Relaxed structures from a DFT study of Bi on B's site in free-standing monolayer h-BN

They can include metastable forms and reference structures, such as a clean host or a free molecule. Learned potentials proposed many of the starting structures, and made any amorphous part.

A slab (B80BiN81, charge -2), relaxed in r2SCAN+rVV10:
162
Lattice="22.4948 0 0 -11.2474 19.4811 0 0 0 16" pbc="T T F"
N -1.249 12.266 6.749
N -3.748 7.935 6.833
N -1.248 7.933 6.827
N 1.252 7.933 6.846
B -4.998 8.658 6.826
B -2.498 8.656 6.806
B 0.002 8.655 6.811
B 2.501 8.656 6.838
N -4.999 10.101 6.8
N -2.499 10.1 6.771
N 0.001 10.099 6.772
N 2.501 10.1 6.798
N 5.001 10.101 6.84
B -6.248 10.824 6.826
B -3.749 10.823 6.777
B -1.249 10.822 6.761
B 1.251 10.822 6.773
B 3.751 10.823 6.807
N -6.249 12.267 6.833
N -3.75 12.267 6.771
N 1.252 12.266 6.758
N 3.752 12.266 6.79
B -5 12.989 6.806
B -2.5 12.988 6.761
B 0.001 12.988 6.752
B 2.502 12.988 6.77
B 5.002 12.989 6.819
N -5.001 14.433 6.828
N -2.5 14.432 6.773
N 0.001 14.432 6.758
N 2.502 14.432 6.772
N 5.003 14.432 6.824
B -3.751 15.155 6.812
B -1.25 15.154 6.774
B 1.252 15.153 6.77
B 3.753 15.154 6.803
N -3.751 16.598 6.847
N -1.25 16.597 6.799
N 1.252 16.597 6.79
N 3.753 16.597 6.824
B -2.5 17.319 6.839
B 0.001 17.318 6.808
B 2.502 17.318 6.819
N 0.001 18.761 6.841
B 7.499 0.002 6.95
B 9.998 0.001 6.875
B 12.499 0.001 6.86
B 14.998 0.002 6.91
N 9.998 1.444 6.907
N 12.499 1.444 6.891
N 15.001 1.444 6.946
B 11.249 2.165 6.906
B 13.751 2.165 6.921
N 11.249 3.608 6.923
N 13.749 3.608 6.931
B 9.999 4.329 6.94
B 12.499 4.329 6.922
B 14.999 4.329 6.949
N -2.5 5.772 6.946
N 9.999 5.773 6.936
N 12.499 5.773 6.919
N 14.999 5.772 6.917
N 17.499 5.769 6.933
B -3.748 6.493 6.9
B -1.248 6.49 6.909
B 1.252 6.491 6.928
B 3.752 6.493 6.949
B 8.749 6.494 6.94
B 11.249 6.494 6.923
B 13.749 6.494 6.906
B 16.249 6.492 6.899
N 3.751 7.936 6.88
N 6.25 7.936 6.907
N 8.749 7.937 6.922
N 11.249 7.938 6.918
N 13.748 7.937 6.89
N 16.248 7.936 6.856
B 5.001 8.658 6.874
B 7.5 8.659 6.905
B 9.999 8.659 6.922
B 12.499 8.659 6.906
B 14.998 8.659 6.864
N 7.501 10.102 6.89
N 9.999 10.103 6.93
N 12.498 10.103 6.917
N 14.997 10.103 6.856
B 6.251 10.823 6.859
B 8.75 10.825 6.92
B 11.249 10.825 6.948
B 13.747 10.826 6.899
N 6.251 12.266 6.853
N 8.752 12.269 6.945
N 13.746 12.269 6.933
B -7.498 12.988 6.901
B 7.501 12.988 6.909
N -7.499 14.43 6.946
N 7.501 14.429 6.939
B -6.251 15.155 6.909
B 6.253 15.154 6.896
N 6.252 16.597 6.942
B -5 17.319 6.929
B 5.003 17.319 6.896
N -2.499 18.762 6.88
N 2.501 18.761 6.853
N 4.999 18.762 6.94
N 7.497 1.444 6.991
B 8.747 2.165 6.953
B 16.252 2.165 7.028
N 8.749 3.608 6.965
N 16.248 3.608 7.007
B 7.499 4.329 6.996
B 17.5 4.326 7.024
N 0.002 5.77 6.97
N 2.503 5.773 6.983
N 5 5.77 6.991
N 7.499 5.772 6.965
B 6.249 6.492 6.953
N 11.249 12.267 7.006
B 10.001 12.992 7.027
B 12.496 12.992 7.024
N -6.25 16.597 6.971
N -4.996 18.762 6.984
B 5.008 0.002 7.13
B 17.49 0.002 7.083
N 17.499 1.445 7.141
B 6.246 2.165 7.08
N 6.25 3.608 7.063
N 18.746 3.606 7.144
B -2.503 4.335 7.093
B 0.001 4.334 7.144
B 2.506 4.336 7.13
B 4.998 4.326 7.08
N 10.001 14.431 7.141
N 12.496 14.431 7.144
B -8.744 15.146 7.094
B 8.747 15.145 7.082
B -7.493 17.315 7.144
B 7.496 17.315 7.112
N 4.999 1.445 7.194
N -1.259 3.625 7.22
N 1.261 3.625 7.238
N 3.751 3.606 7.194
N -8.738 16.578 7.22
N 8.74 16.578 7.198
N -7.477 18.76 7.239
N 7.48 18.761 7.198
B 3.748 2.163 7.336
B 18.749 2.163 7.29
B 11.248 15.155 7.289
N 2.512 1.45 7.622
N 19.982 1.45 7.588
B -1.262 2.227 7.606
B 1.261 2.227 7.624
N 11.247 16.58 7.588
B -9.95 17.274 7.606
B 9.949 17.274 7.591
B -8.688 19.459 7.624
B 8.687 19.46 7.591
N -0.003 1.676 7.995
N -9.797 18.64 7.995
N 9.794 18.642 7.973
Bi 11.236 19.475 9.251

A slab (B80BiN81, charge -2, net moment 2 μB), relaxed in r2SCAN+rVV10:
162
Lattice="22.4948 0 0 -11.2474 19.4811 0 0 0 16" pbc="T T F"
N -1.25 12.265 6.649
N 1.25 12.265 6.637
B 0 12.987 6.642
N 1.25 7.934 6.736
N 3.75 7.936 6.745
B -2.498 8.654 6.743
B 0 8.653 6.715
B 2.499 8.654 6.713
B 4.999 8.656 6.74
N -2.499 10.099 6.696
N 0 10.099 6.665
N 2.5 10.099 6.668
N 5 10.1 6.708
B -3.749 10.821 6.714
B -1.25 10.82 6.667
B 1.25 10.82 6.652
B 3.75 10.822 6.678
B 6.25 10.823 6.74
N -3.75 12.265 6.702
N 3.75 12.265 6.668
N 6.249 12.265 6.746
B -5.001 12.989 6.748
B -2.501 12.987 6.675
B 2.501 12.987 6.654
B 5.001 12.989 6.714
N -2.5 14.43 6.685
N 0 14.43 6.651
N 2.501 14.43 6.667
N 5 14.431 6.738
B -3.752 15.153 6.737
B -1.251 15.152 6.677
B 1.251 15.152 6.669
B 3.753 15.153 6.717
N -1.25 16.595 6.705
N 1.251 16.595 6.7
B 0.001 17.316 6.718
B 2.503 17.317 6.747
B 9.997 -0.002 6.786
B 12.501 -0.002 6.79
N 9.998 1.442 6.816
N 12.501 1.442 6.825
B 11.25 2.162 6.826
N 11.25 3.606 6.841
B 9.998 4.326 6.843
N 7.499 5.771 6.841
N 9.999 5.771 6.836
B 1.249 6.488 6.831
B 3.748 6.491 6.822
B 6.246 6.49 6.823
B 8.748 6.492 6.826
B 11.249 6.492 6.839
N -3.748 7.933 6.789
N -1.249 7.933 6.754
N 6.249 7.935 6.774
N 8.749 7.936 6.808
N 11.249 7.936 6.835
N 13.749 7.935 6.838
N 16.249 7.933 6.821
B -4.996 8.655 6.786
B 7.499 8.658 6.783
B 9.999 8.659 6.825
B 12.499 8.659 6.84
B 14.999 8.657 6.822
N -4.998 10.099 6.752
N 7.499 10.101 6.773
N 9.999 10.101 6.839
N 14.997 10.101 6.812
B -6.248 10.823 6.781
B 8.75 10.826 6.821
B 13.747 10.827 6.847
N -6.248 12.265 6.785
B 7.499 12.989 6.822
N -5 14.431 6.766
B 6.252 15.154 6.833
N -3.75 16.595 6.767
N 3.751 16.595 6.757
B -2.502 17.316 6.751
N -2.499 18.759 6.789
N 0.002 18.759 6.756
N 2.502 18.759 6.793
B 7.495 -0.002 6.857
B 15.003 -0.002 6.872
N 7.496 1.442 6.886
N 15.004 1.441 6.915
B 8.744 2.162 6.852
B 13.755 2.161 6.874
N 6.249 3.607 6.938
N 8.748 3.606 6.857
N 13.751 3.605 6.885
B 7.495 4.326 6.877
B 12.501 4.326 6.858
B 15.004 4.324 6.918
N -2.499 5.77 6.909
N 0 5.772 6.899
N 2.502 5.775 6.871
N 4.999 5.77 6.859
N 12.5 5.77 6.852
N 15 5.769 6.883
N 17.501 5.766 6.912
B -3.745 6.488 6.868
B -1.248 6.487 6.85
B 13.751 6.491 6.856
B 16.253 6.488 6.871
N 12.498 10.101 6.853
B 11.248 10.827 6.874
N 8.749 12.267 6.858
N 11.247 12.266 6.935
N 13.746 12.268 6.881
B -7.499 12.991 6.853
N -7.498 14.428 6.895
N 7.496 14.426 6.871
B -6.253 15.156 6.851
N -6.249 16.595 6.899
N 6.248 16.594 6.902
B -5.005 17.317 6.852
B 5.004 17.317 6.854
N -4.996 18.76 6.898
N 5 18.759 6.912
B 6.239 2.161 6.964
B 16.26 2.159 7.011
N 16.251 3.604 6.99
B 2.5 4.333 7.027
B 4.993 4.324 6.955
B 17.508 4.319 7.01
B 9.999 12.995 6.953
B 12.495 12.997 6.96
B 8.745 15.149 7.027
B -8.748 15.156 7.028
B -6.252 19.478 7.03
N 4.997 1.445 7.07
N 17.503 1.441 7.13
N 3.751 3.61 7.073
N 18.751 3.602 7.129
B -2.495 4.327 7.069
B 0.002 4.331 7.088
N 9.996 14.427 7.071
N 12.494 14.431 7.067
N -8.742 16.581 7.125
B -7.505 17.32 7.052
B 7.497 17.314 7.09
N -7.483 18.761 7.126
B 6.252 19.477 7.071
B 3.736 2.159 7.207
N -1.255 3.623 7.188
N 1.26 3.631 7.162
B 11.245 15.166 7.204
N 8.732 16.574 7.163
N 7.482 18.756 7.19
B 18.767 2.152 7.276
B -9.975 17.326 7.429
B -8.745 19.457 7.43
N 2.509 1.456 7.468
N 11.241 16.58 7.467
N 19.993 1.444 7.564
B -1.24 2.217 7.604
B 1.256 2.219 7.551
B 9.954 17.283 7.551
B 8.707 19.446 7.605
N -9.898 18.702 7.675
N 0.018 1.683 7.987
N 9.797 18.623 7.988
Bi 22.445 0.029 9.363

A slab (B80BiN81, charge -2), relaxed in HSE06:
162
Lattice="22.4557 0 0 -11.2278 19.4472 0 0 0 16" pbc="T T F"
N -1.248 12.242 6.736
N 1.248 12.242 6.738
B -2.496 12.964 6.75
B 0 12.963 6.733
N 0 14.405 6.734
B 9.98 -0.001 6.846
B 12.476 -0.001 6.844
N -1.248 7.918 6.845
N 1.248 7.918 6.848
B -4.99 8.64 6.842
B -2.495 8.639 6.822
B 0 8.638 6.816
B 2.495 8.639 6.827
N -4.991 10.081 6.81
N -2.496 10.08 6.776
N 0 10.08 6.766
N 2.496 10.08 6.781
N 4.991 10.081 6.817
B -6.239 10.803 6.834
B -3.743 10.802 6.782
B -1.248 10.801 6.756
B 1.248 10.801 6.759
B 3.744 10.802 6.788
B 6.239 10.803 6.84
N -6.239 12.243 6.838
N -3.744 12.243 6.769
N 3.744 12.243 6.773
N 6.239 12.243 6.844
B -4.992 12.965 6.807
B 2.497 12.964 6.753
B 4.993 12.964 6.811
N -4.993 14.406 6.825
N -2.497 14.405 6.755
N 2.497 14.405 6.757
N 4.993 14.405 6.827
B -3.746 15.126 6.8
B -1.249 15.125 6.751
B 1.249 15.125 6.751
B 3.746 15.126 6.801
N -3.746 16.567 6.83
N -1.249 16.566 6.772
N 1.249 16.566 6.772
N 3.746 16.567 6.83
B -2.497 17.286 6.815
B 0 17.286 6.784
B 2.497 17.286 6.814
N 0 18.727 6.816
N 2.496 18.727 6.85
B 7.485 0 6.925
B 14.971 -0.001 6.922
N 9.979 1.44 6.876
N 12.477 1.44 6.874
B 8.73 2.159 6.921
B 11.228 2.159 6.879
B 13.726 2.159 6.917
N 8.732 3.6 6.93
N 11.228 3.6 6.894
N 13.724 3.6 6.925
B 9.98 4.319 6.906
B 12.476 4.319 6.904
N 7.485 5.76 6.931
N 9.98 5.76 6.902
N 12.476 5.76 6.899
N 14.971 5.76 6.923
B -3.743 6.48 6.929
B -1.248 6.478 6.936
B 1.248 6.478 6.939
B 3.743 6.48 6.937
B 6.236 6.478 6.924
B 8.732 6.48 6.905
B 11.228 6.481 6.896
B 13.724 6.48 6.9
B 16.22 6.478 6.915
N -3.743 7.92 6.855
N 3.743 7.92 6.862
N 6.238 7.92 6.878
N 8.733 7.921 6.89
N 11.228 7.921 6.894
N 13.723 7.921 6.884
N 16.218 7.92 6.869
B 4.99 8.64 6.85
B 7.485 8.641 6.876
B 9.98 8.642 6.896
B 12.476 8.642 6.893
B 14.971 8.641 6.869
N 7.486 10.083 6.867
N 9.981 10.083 6.913
N 12.475 10.083 6.91
N 14.969 10.083 6.861
B 8.734 10.805 6.905
B 11.228 10.804 6.941
B 13.722 10.805 6.901
N 8.735 12.246 6.943
N 13.72 12.246 6.94
B -7.486 12.963 6.908
B 7.487 12.963 6.911
B -6.241 15.126 6.912
B 6.241 15.126 6.914
B -4.993 17.287 6.919
B 4.993 17.287 6.918
N -2.496 18.727 6.852
N 7.482 1.44 6.962
N 14.974 1.44 6.957
N 6.237 3.599 7.036
N 16.219 3.599 7.028
B 7.484 4.319 6.963
B 14.972 4.319 6.956
N -2.497 5.761 6.98
N 0 5.759 6.996
N 2.498 5.761 6.985
N 4.989 5.757 6.969
N 17.467 5.757 6.961
N 11.228 12.244 7.008
B 9.982 12.967 7.032
B 12.473 12.967 7.031
N -7.486 14.402 6.954
N 7.486 14.402 6.956
N -6.239 16.566 6.971
N 6.24 16.566 6.971
N -4.989 18.727 6.969
N 4.989 18.727 6.966
B 4.998 0 7.122
B 17.458 0 7.118
B 6.233 2.159 7.057
B 16.223 2.159 7.051
B -2.5 4.326 7.131
B 2.5 4.327 7.136
B 4.988 4.316 7.061
B 17.468 4.316 7.054
B 8.73 15.116 7.106
B 13.726 15.117 7.105
B 7.481 17.282 7.149
N 4.989 1.441 7.18
N 17.467 1.441 7.175
N 3.744 3.598 7.187
N 18.712 3.598 7.181
B 0 4.326 7.173
N 9.983 14.404 7.157
N 12.473 14.404 7.156
N -8.722 16.546 7.232
N 8.722 16.546 7.232
B -7.481 17.282 7.15
N -7.464 18.725 7.242
N 7.464 18.725 7.239
B 3.74 2.157 7.33
B 18.716 2.157 7.325
N -1.258 3.618 7.257
N 1.258 3.618 7.259
B 11.228 15.127 7.304
N 2.508 1.445 7.623
N 19.948 1.445 7.62
B -1.259 2.222 7.638
B 1.259 2.222 7.64
N 11.228 16.549 7.603
B -9.931 17.242 7.619
B 9.931 17.242 7.618
B -8.672 19.422 7.629
B 8.672 19.423 7.626
N 0 1.672 8.023
N -9.777 18.605 8.009
N 9.777 18.606 8.007
Bi 11.227 19.436 9.267

A slab (B80BiN81), relaxed in HSE06:
162
Lattice="22.4557 0 0 -11.2278 19.4472 0 0 0 16" pbc="T T F"
N -1.248 12.242 6.749
N 1.248 12.242 6.748
B 0 12.963 6.743
N 0 14.404 6.742
B 9.98 -0.001 6.836
B 12.476 -0.001 6.828
N -1.248 7.918 6.829
N 1.248 7.918 6.834
B -2.495 8.639 6.818
B 0 8.638 6.806
B 2.496 8.639 6.825
N -4.991 10.082 6.839
N -2.496 10.08 6.785
N 0 10.08 6.767
N 2.496 10.08 6.789
N 4.991 10.081 6.844
B -3.744 10.802 6.804
B -1.248 10.801 6.763
B 1.248 10.801 6.764
B 3.744 10.802 6.806
N -3.744 12.243 6.797
N 3.745 12.243 6.794
B -4.992 12.964 6.844
B -2.497 12.963 6.77
B 2.497 12.963 6.766
B 4.993 12.964 6.838
N -2.497 14.405 6.774
N 2.497 14.404 6.766
N 4.994 14.405 6.847
B -3.746 15.125 6.822
B -1.249 15.125 6.76
B 1.249 15.125 6.755
B 3.746 15.125 6.81
N -3.746 16.566 6.845
N -1.249 16.566 6.775
N 1.249 16.566 6.768
N 3.746 16.566 6.828
B -2.497 17.286 6.819
B 0 17.286 6.779
B 2.498 17.286 6.805
N -2.496 18.726 6.849
N 0 18.726 6.804
N 2.497 18.726 6.833
B 7.485 -0.001 6.923
B 14.971 -0.001 6.902
N 9.979 1.439 6.865
N 12.477 1.439 6.857
N 14.974 1.439 6.934
B 8.73 2.159 6.913
B 11.228 2.159 6.868
B 13.726 2.159 6.898
N 8.732 3.599 6.928
N 11.228 3.599 6.89
N 13.724 3.599 6.913
B 9.98 4.319 6.91
B 12.476 4.319 6.903
B 14.972 4.319 6.944
N 7.485 5.759 6.942
N 9.98 5.76 6.92
N 12.476 5.76 6.914
N 14.971 5.759 6.925
N 17.467 5.757 6.946
B -1.248 6.478 6.909
B 1.248 6.478 6.914
B 3.744 6.48 6.927
B 6.237 6.478 6.933
B 8.732 6.48 6.928
B 11.228 6.48 6.921
B 13.723 6.48 6.917
B 16.219 6.478 6.916
B 18.712 6.48 6.913
N -3.743 7.92 6.852
N 3.744 7.92 6.863
N 6.238 7.92 6.9
N 8.733 7.921 6.928
N 11.228 7.921 6.937
N 13.723 7.921 6.919
N 16.218 7.92 6.887
B -4.991 8.641 6.857
B 4.991 8.641 6.867
B 7.485 8.641 6.912
B 9.98 8.642 6.944
B 12.475 8.642 6.94
B 14.97 8.641 6.903
N 7.487 10.083 6.914
N 14.969 10.083 6.909
B -6.239 10.802 6.876
B 6.239 10.802 6.878
N -6.239 12.243 6.886
N 6.24 12.243 6.883
N -4.993 14.405 6.859
B -6.24 15.124 6.949
B 6.241 15.124 6.934
B -4.993 17.286 6.934
B 4.993 17.286 6.914
N 7.482 1.439 6.956
B 6.234 2.159 7.048
B 16.222 2.159 7.025
N 6.237 3.599 7.028
N 16.219 3.599 7.005
B 4.988 4.316 7.05
B 7.484 4.319 6.963
B 17.468 4.316 7.029
N -2.497 5.76 6.951
N 0 5.758 6.963
N 2.498 5.761 6.963
N 4.989 5.757 6.965
N 9.981 10.082 6.971
N 12.475 10.082 6.97
B 8.734 10.804 6.96
B 11.228 10.803 7.003
B 13.722 10.804 6.958
N 8.735 12.245 6.998
N 13.721 12.245 7
B 7.486 12.962 6.955
B 14.97 12.962 6.961
N -7.486 14.401 7.002
N 7.486 14.401 6.991
N -6.239 16.565 6.998
N 6.24 16.565 6.979
N -4.989 18.727 6.974
N 4.99 18.727 6.951
B 4.999 -0.001 7.123
B 17.458 -0.001 7.1
N 17.467 1.44 7.149
N 18.712 3.597 7.149
B 0 4.325 7.137
B 2.501 4.326 7.109
B 19.955 4.326 7.096
N 11.228 12.243 7.071
B 9.982 12.966 7.089
B 12.474 12.966 7.091
B 8.73 15.115 7.14
B 13.726 15.115 7.149
N 4.989 1.441 7.173
N -1.258 3.618 7.22
N 1.258 3.618 7.227
N 3.743 3.598 7.168
N 9.982 14.404 7.203
N 12.473 14.404 7.208
B -7.48 17.282 7.173
B 7.48 17.282 7.155
N 7.464 18.725 7.231
B 3.74 2.158 7.315
B 18.715 2.158 7.296
B 11.228 15.127 7.347
N -8.722 16.546 7.264
N 8.722 16.546 7.251
N -7.464 18.725 7.252
N 2.507 1.448 7.611
N 19.947 1.447 7.596
B -1.261 2.224 7.607
B 1.259 2.224 7.614
N 11.227 16.552 7.632
B -9.931 17.244 7.642
B 9.93 17.244 7.634
B -8.672 19.426 7.63
B 8.67 19.426 7.615
N -0.002 1.676 7.996
N -9.778 18.612 8.018
N 9.775 18.612 8.008
Bi -0.006 0.01 9.258

A slab (B80BiN81, charge -1, net moment 1 μB), relaxed in HSE06:
162
Lattice="22.4557 0 0 -11.2278 19.4472 0 0 0 16" pbc="T T F"
N -1.248 7.922 6.744
B -2.495 8.64 6.726
B -0.001 8.639 6.724
B 2.493 8.639 6.748
N -4.991 10.083 6.725
N -2.496 10.083 6.687
N -0.001 10.082 6.682
N 2.494 10.082 6.707
B -3.744 10.803 6.696
B -1.248 10.802 6.672
B 1.247 10.802 6.682
B 3.742 10.803 6.723
N -3.744 12.244 6.684
N -1.248 12.244 6.657
N 1.247 12.244 6.665
N 3.742 12.244 6.71
B -4.993 12.966 6.721
B -2.497 12.965 6.669
B 0 12.965 6.659
B 2.496 12.965 6.686
N -4.992 14.405 6.736
N -2.496 14.406 6.676
N -0.001 14.405 6.663
N 2.495 14.405 6.692
B -3.746 15.127 6.717
B -1.249 15.126 6.677
B 1.248 15.126 6.684
B 3.745 15.127 6.741
N -3.745 16.567 6.749
N -1.249 16.567 6.701
N 1.247 16.566 6.707
B -2.499 17.287 6.741
B -0.001 17.287 6.717
B 9.977 -0.001 6.782
B 12.476 -0.001 6.781
N 9.976 1.44 6.817
N 12.475 1.44 6.812
B 11.226 2.158 6.822
B 13.727 2.158 6.849
N 11.225 3.6 6.842
B 12.475 4.319 6.847
N 12.474 5.761 6.846
N 14.97 5.761 6.849
B -3.742 6.48 6.824
B -1.247 6.478 6.828
B 1.245 6.477 6.842
B 11.225 6.481 6.847
B 13.723 6.481 6.837
B 16.22 6.479 6.83
N -3.744 7.923 6.756
N 1.247 7.921 6.757
N 3.741 7.92 6.789
N 6.235 7.92 6.822
N 8.73 7.921 6.841
N 11.226 7.922 6.843
N 13.722 7.922 6.821
N 16.217 7.922 6.787
B -4.99 8.642 6.754
B 4.987 8.641 6.788
B 7.482 8.643 6.824
B 9.978 8.644 6.845
B 12.474 8.644 6.835
B 14.97 8.643 6.796
N 4.989 10.082 6.757
N 7.484 10.083 6.813
N 12.474 10.084 6.844
N 14.969 10.084 6.785
B -6.239 10.804 6.752
B 6.237 10.805 6.784
B 8.732 10.809 6.847
B 13.721 10.808 6.826
N -6.238 12.243 6.753
N 6.237 12.244 6.787
B -7.487 12.966 6.82
B 4.992 12.967 6.753
N 4.99 14.406 6.769
B -6.242 15.128 6.821
N 3.743 16.566 6.769
B -4.996 17.287 6.835
B 2.498 17.287 6.751
N -2.498 18.727 6.782
N -0.002 18.727 6.751
N 2.494 18.727 6.785
B 7.478 -0.002 6.853
B 14.974 -0.002 6.852
N 7.478 1.439 6.895
N 14.972 1.44 6.88
B 8.724 2.157 6.862
N 8.728 3.599 6.878
N 13.722 3.6 6.858
N 16.218 3.601 6.934
B 7.477 4.317 6.907
B 9.976 4.319 6.858
B 14.974 4.318 6.879
N -2.498 5.765 6.866
N -0.001 5.763 6.888
N 2.494 5.761 6.893
N 4.985 5.756 6.9
N 7.481 5.759 6.879
N 9.977 5.76 6.856
N 17.466 5.761 6.861
B 3.738 6.477 6.859
B 6.23 6.477 6.866
B 8.728 6.48 6.858
N 9.979 10.084 6.854
B 11.227 10.809 6.874
N 8.733 12.246 6.879
N 11.228 12.245 6.93
N 13.722 12.245 6.857
B 7.486 12.969 6.852
B 12.474 12.973 6.945
N -7.484 14.401 6.859
N 7.484 14.403 6.895
B 6.241 15.13 6.853
N -6.237 16.565 6.88
N 6.237 16.566 6.901
B 4.996 17.287 6.853
N -4.992 18.726 6.888
N 4.987 18.727 6.896
B 6.222 2.155 6.985
B 16.228 2.157 6.957
N 6.232 3.598 6.969
B -2.496 4.325 7.015
B 2.49 4.319 7.043
B 4.977 4.311 6.988
B 17.472 4.316 6.95
B 9.982 12.976 6.954
B -8.73 15.123 7.009
B 8.732 15.13 7.024
B -6.242 19.444 7.039
B 6.241 19.444 7.026
N 4.982 1.438 7.095
N 17.467 1.442 7.062
N -1.258 3.625 7.145
N 3.737 3.595 7.098
N 18.712 3.603 7.061
B -0.002 4.322 7.068
N 9.983 14.406 7.059
N 12.476 14.403 7.056
N -8.717 16.545 7.139
N 8.726 16.551 7.123
B -7.485 17.284 7.062
B 7.491 17.29 7.051
N 7.469 18.728 7.124
B 3.719 2.147 7.24
B 18.728 2.155 7.193
N 1.252 3.616 7.16
B 11.23 15.141 7.189
N -7.469 18.723 7.156
N 11.235 16.552 7.447
B 9.957 17.296 7.418
B 8.73 19.422 7.42
N 2.496 1.44 7.524
N 19.952 1.453 7.45
B -1.253 2.214 7.531
B -9.936 17.255 7.526
B 1.237 2.213 7.572
B -8.692 19.412 7.569
N 9.881 18.669 7.666
N -0.015 1.681 7.967
N -9.779 18.593 7.961
Bi 0.071 0.038 9.343

A slab (B80BiN81), relaxed in rev-vdW-DF2:
162
Lattice="22.5838 0 0 -11.2919 19.5581 0 0 0 16" pbc="T T F"
B -1.255 10.864 6.749
B 1.255 10.864 6.749
N -1.255 12.314 6.73
N 1.255 12.314 6.73
B -2.511 13.039 6.747
B 0 13.039 6.724
B 2.511 13.039 6.747
N -2.512 14.489 6.75
N 0 14.488 6.725
N 2.512 14.489 6.749
B -1.256 15.213 6.741
B 1.256 15.213 6.741
B 10.037 0.001 6.843
B 12.547 0.001 6.843
N -1.255 7.964 6.827
N 1.255 7.964 6.827
B -2.51 8.69 6.814
B 0 8.689 6.799
B 2.51 8.69 6.814
N -5.02 10.141 6.824
N -2.51 10.14 6.774
N 0 10.139 6.755
N 2.51 10.14 6.774
N 5.02 10.141 6.825
B -3.765 10.865 6.787
B 3.765 10.865 6.787
N -3.766 12.315 6.773
N 3.766 12.315 6.773
B -5.021 13.04 6.814
B 5.021 13.04 6.814
N -5.022 14.489 6.827
N 5.022 14.489 6.826
B -3.767 15.214 6.794
B 3.767 15.214 6.794
N -3.767 16.663 6.821
N -1.256 16.662 6.762
N 1.256 16.662 6.762
N 3.767 16.663 6.82
B -2.512 17.387 6.804
B 0 17.386 6.775
B 2.512 17.387 6.803
N -2.511 18.835 6.844
N 0 18.835 6.812
N 2.511 18.835 6.843
B 7.527 0.001 6.915
B 15.056 0.001 6.913
N 10.036 1.449 6.883
N 12.548 1.449 6.882
B 8.78 2.173 6.925
B 11.292 2.173 6.893
B 13.804 2.173 6.924
N 8.782 3.622 6.945
N 11.292 3.622 6.92
N 13.802 3.622 6.944
B 10.037 4.346 6.933
B 12.547 4.346 6.933
N 7.527 5.794 6.947
N 10.037 5.795 6.939
N 12.547 5.795 6.938
N 15.056 5.794 6.945
B -3.765 6.519 6.919
B -1.255 6.516 6.91
B 1.255 6.516 6.91
B 3.765 6.519 6.921
B 6.272 6.517 6.93
B 8.782 6.519 6.935
B 11.292 6.519 6.938
B 13.802 6.519 6.934
B 16.312 6.517 6.928
N -3.765 7.967 6.853
N 3.765 7.967 6.854
N 6.273 7.967 6.891
N 8.783 7.968 6.925
N 11.292 7.968 6.94
N 13.801 7.968 6.924
N 16.31 7.967 6.889
B -5.019 8.692 6.853
B 5.019 8.692 6.854
B 7.528 8.692 6.901
B 10.037 8.693 6.937
B 12.547 8.693 6.936
B 15.056 8.692 6.899
N 7.529 10.142 6.892
N 10.038 10.142 6.95
N 12.546 10.142 6.95
N 15.055 10.142 6.891
B -6.274 10.866 6.855
B 6.274 10.866 6.855
B 8.784 10.868 6.934
B 13.8 10.868 6.933
N -6.275 12.314 6.856
N 6.275 12.314 6.856
B -7.529 13.038 6.926
B 7.529 13.038 6.926
B -6.276 15.213 6.914
B 6.276 15.213 6.913
B -5.022 17.387 6.909
B 5.022 17.387 6.907
N 7.524 1.45 6.956
N 15.059 1.45 6.954
B 6.269 2.173 7.045
B 16.314 2.173 7.044
N 6.273 3.622 7.029
N 16.311 3.622 7.027
B 5.017 4.343 7.047
B 7.527 4.346 6.971
B 15.057 4.346 6.97
B 17.567 4.343 7.045
N -2.512 5.795 6.957
N 0 5.792 6.963
N 2.512 5.795 6.958
N 5.018 5.792 6.96
N 17.566 5.792 6.958
B 11.292 10.867 6.977
N 8.785 12.317 6.966
N 11.292 12.315 7.038
N 13.799 12.317 6.966
N -7.529 14.485 6.966
N 7.529 14.485 6.965
N -6.276 16.662 6.967
N 6.276 16.662 6.966
N -5.018 18.836 6.955
N 5.018 18.836 6.954
B 5.026 0.001 7.106
B 17.557 0.001 7.104
B -2.515 4.352 7.104
B 0 4.351 7.137
B 2.515 4.352 7.105
B 10.039 13.042 7.056
B 12.545 13.042 7.056
B -8.78 15.204 7.116
B 8.78 15.204 7.115
B -7.524 17.382 7.144
B 7.524 17.382 7.143
N 5.017 1.45 7.163
N 17.567 1.45 7.161
N -1.265 3.639 7.225
N 1.265 3.639 7.225
N 3.765 3.62 7.163
N 18.819 3.62 7.162
N 10.039 14.487 7.175
N 12.544 14.487 7.175
N -8.772 16.642 7.236
N 8.772 16.642 7.235
N -7.508 18.834 7.23
N 7.507 18.834 7.229
B 3.762 2.172 7.31
B 18.822 2.172 7.309
B 11.292 15.214 7.323
N 2.523 1.457 7.609
N 20.061 1.457 7.608
B -1.268 2.237 7.615
B 1.268 2.237 7.615
N 11.292 16.645 7.619
B -9.988 17.341 7.626
B 9.988 17.341 7.626
B -8.72 19.538 7.621
B 8.72 19.538 7.62
N 0 1.688 7.997
N -9.829 18.714 8.007
N 9.828 18.714 8.007
Bi 0 0.005 9.276
